Trigonal CdHfF6 from first principles

This crystal was derived from MnHfF6 (R-3; itself a constructed crystal) by replacing Mn by Cd, then rearranging the Cd and Hf atoms into a pattern of space group P3.

How was it computed?
We optimised the atoms and lattice with plane-wave PBEsol in GPAW, keeping the symmetry. We then ran the hybrid HSE06 (VASP) on the result. For comparison we relaxed it with the machine-learned potential SevenNet-l3i5.

Computing times, on virtual CPUs of a shared Intel Xeon server
Method | k-points | One run
PBEsol (GPAW) | 4×4×2 | 3 min on 8 CPUs
r2SCAN (Quantum ESPRESSO) | 4×4×2 | not given
SCAN0 (VASP) | 2×2×1 | not given
HSE06 (VASP) | 2×2×1 | not given
SevenNet-l3i5 | n/a | 1.3 s on 1 CPU
One run is the wall time to compute the 24-atom cell from scratch, at fixed geometry with those k-points, plus any analysis of its bands, orbitals and charges, which differs between methods.

An atom moved by 0.8 Å as the cell relaxed, so its bonds may not be those that it was built with.

Where are the atoms?
Trigonal, P3 (No. 143), with a = 5.659 Å, c = 14.375 Å
F 3d (0.2550, 0.3420, 0.5906), 3d (0.5619, 0.0038, 0.9020), 3d (0.3252, 0.2746, 0.2385), 3d (0.3370, 0.0196, 0.4196), 3d (0.3271, 0.1169, 0.7448), 3d (0.0432, 0.2978, 0.0798)
Cd 1b (1/3, 2/3, 0.0104), 1c (2/3, 1/3, 0.3411), 1b (1/3, 2/3, 0.4663)
Hf 1a (0, 0, 0.6473), 1c (2/3, 1/3, 0.8288), 1a (0, 0, 0.1706)

Hf has 6 F at 1.92 to 2.15 Å; Cd has 6 F at 2.10 to 2.44 Å.

What is known of its stability?
At 0 K, SevenNet-l3i5 finds no imaginary vibration at the zone centre. In PBEsol another ordering, of space group R-3, lies 76 meV/atom lower.

What does the calculation predict?
Property | Method and value
Band gap (eV) | PBEsol gives 3.81, HSE06 gives 5.89
Formation energy (eV/atom) | PBEsol gives −3.076, SevenNet-l3i5 gives −3.207
Volume per atom (Å³) | PBEsol gives 16.61, SevenNet-l3i5 gives 17.70
Bulk modulus (GPa) | SevenNet-l3i5 gives 14

In PBEsol the gap is direct in this ordered cell; the valence edge is mainly F p.